Relaxed surfaces of CuI (P-3m1)

Miller indices refer to the conventional cell with roughly a = 4.2 Å, c = 7.1 Å. A slab's termination, or an adsorbate's site, needn't be the most stable one. Unless it was free, the lattice is the bulk crystal's, which may come from another functional.

A (0001) slab (4 Cu and 4 I atoms), relaxed in r2SCAN+D4:
8
Lattice="4.1097 0 0 -2.0548 3.5591 0 0 0 25.3437" pbc="T T F"
I 2.055 1.186 7.122
Cu 0 2.373 8.366
Cu 2.055 1.186 9.703
I 0 2.373 10.94
I 2.055 1.186 14.404
Cu 0 2.373 15.641
Cu 2.055 1.186 16.978
I 0 2.373 18.221

A (10-13) slab (14 Cu and 14 I atoms), relaxed in r2SCAN+D4:
28
Lattice="4.1097 0 0 2.0548 12.9105 0 0 0 28.7654" pbc="T T F"
I 4.11 1.058 6.912
Cu 2.055 1.85 8.263
I 4.11 11.143 9.162
Cu 4.11 0.058 9.336
I 2.055 4.178 9.375
Cu 4.11 2.605 9.548
I 2.055 8.125 11.118
Cu 4.11 12.445 11.37
Cu 4.11 9.795 11.481
I 4.11 1.178 11.707
I 4.11 5.168 13.106
Cu 2.055 9.476 13.314
Cu 2.055 6.829 13.477
I 4.11 11.148 13.682
I 2.055 2.23 15.083
Cu 4.11 6.549 15.288
Cu 4.11 3.901 15.452
I 2.055 8.21 15.66
I 2.055 12.2 17.058
Cu 2.055 3.583 17.285
Cu 2.055 0.932 17.395
I 4.11 5.252 17.648
Cu 2.055 10.772 19.218
Cu 4.11 0.409 19.429
I 4.11 9.2 19.391
I 2.055 2.235 19.603
Cu 4.11 11.528 20.502
I 2.055 12.319 21.854

A (01-13) slab (14 Cu and 14 I atoms), relaxed in r2SCAN+D4:
28
Lattice="4.1097 0 0 -2.0548 12.9105 0 0 0 30.0993" pbc="T T F"
I 2.055 1.862 7.192
Cu 0 2.601 8.595
I 0 5.148 9.107
Cu 2.055 1.688 9.757
Cu 2.055 5.398 10.771
I 0 0.735 10.983
Cu 0 3.364 11.036
I 2.055 8.05 11.128
I 2.055 3.837 12.804
Cu 0 8.27 12.821
Cu 2.055 6.483 13.188
I 0 10.924 13.182
I 0 6.732 14.885
Cu 2.055 11.228 14.853
I 0 0.962 15.215
Cu 0 9.376 15.246
Cu 2.055 1.21 16.911
I 2.055 9.68 16.917
I 2.055 3.856 17.295
Cu 2.055 12.334 17.278
I 0 12.554 18.972
Cu 0 4.33 19.063
I 0 6.958 19.116
Cu 2.055 2.296 19.329
Cu 2.055 6.006 20.342
I 0 2.546 20.992
Cu 0 5.092 21.505
I 2.055 5.832 22.908

A (10-12) slab (12 Cu and 12 I atoms), relaxed in r2SCAN+D4:
24
Lattice="4.1097 0 0 0 10.166 0 0 0 28.8028" pbc="T T F"
I 0 2.138 6.922
Cu 2.055 3.174 8.097
I 2.055 5.675 8.733
Cu 0 4.163 9.205
Cu 0 1.617 9.493
I 2.055 9.956 9.665
Cu 2.055 1.501 11.574
I 0 3.179 11.6
I 0 7.396 12.173
Cu 2.055 9.097 12.199
I 2.055 0.682 14.105
Cu 0 9.142 14.072
I 2.055 4.895 14.698
Cu 0 6.601 14.731
Cu 2.055 6.646 16.603
I 0 8.347 16.63
I 0 2.398 17.203
Cu 2.055 4.076 17.229
I 2.055 5.787 19.138
Cu 0 3.96 19.31
Cu 0 1.414 19.598
I 2.055 10.068 20.07
Cu 2.055 2.404 20.706
I 0 3.44 21.881

A (01-12) slab (12 Cu and 12 I atoms), relaxed in r2SCAN+D4:
24
Lattice="4.1097 0 0 0 10.166 0 0 0 30.4968" pbc="T T F"
I 2.055 2.024 7.143
Cu 0 2.472 8.661
Cu 2.055 1.359 9.631
I 0 4.864 9.682
I 0 0.161 10.623
Cu 0 2.726 11.208
Cu 2.055 4.718 11.355
I 2.055 7.247 12.267
I 2.055 2.803 13.05
Cu 2.055 5.303 13.965
Cu 0 7.174 13.963
I 0 9.711 14.828
I 0 5.242 15.669
Cu 0 7.779 16.534
Cu 2.055 9.649 16.532
I 2.055 1.984 17.447
I 2.055 7.705 18.229
Cu 2.055 0.069 19.142
Cu 0 2.061 19.288
I 0 4.626 19.874
I 0 10.089 20.815
Cu 2.055 3.427 20.866
Cu 0 2.314 21.835
I 2.055 2.763 23.353

A (10-11) slab (10 Cu and 10 I atoms), relaxed in r2SCAN+D4:
20
Lattice="4.1097 0 0 2.0548 8.0836 0 0 0 28.7229" pbc="T T F"
I 4.086 3.706 7.412
I 2.035 7.622 8.09
Cu 2.038 5.058 8.183
Cu 4.089 6.312 8.991
Cu 3.799 3.987 10.01
I 1.838 2.329 10.762
I 4.206 6.102 11.567
Cu 2.201 4.511 12.097
Cu 1.898 2.297 13.407
I 3.978 0.693 13.967
I 2.186 4.505 14.756
Cu 4.267 2.901 15.316
Cu 3.963 0.687 16.626
I 4.013 7.18 17.156
I 4.326 2.869 17.961
Cu 2.366 1.212 18.713
Cu 4.131 6.97 19.732
Cu 4.127 0.14 20.54
I 2.075 5.66 20.633
I 2.079 1.492 21.311

A (10-10) slab (10 Cu and 10 I atoms), relaxed in r2SCAN+D4:
20
Lattice="4.1097 0 0 0 7.258 0 0 0 29.7027" pbc="T T F"
I 2.055 1.669 7.001
I 0 5.153 8.18
Cu 2.055 6.697 8.287
Cu 0 0.916 8.401
Cu 0 6.577 10.378
I 0 1.912 10.806
I 2.055 5.419 11.786
Cu 2.055 0.726 11.973
Cu 2.055 6.591 14.186
I 2.055 1.913 14.357
I 0 5.345 15.345
Cu 0 0.667 15.517
Cu 0 6.532 17.729
I 0 1.839 17.917
I 2.055 5.345 18.897
Cu 2.055 0.681 19.324
Cu 2.055 6.342 21.302
Cu 0 0.561 21.416
I 2.055 2.105 21.523
I 0 5.588 22.702
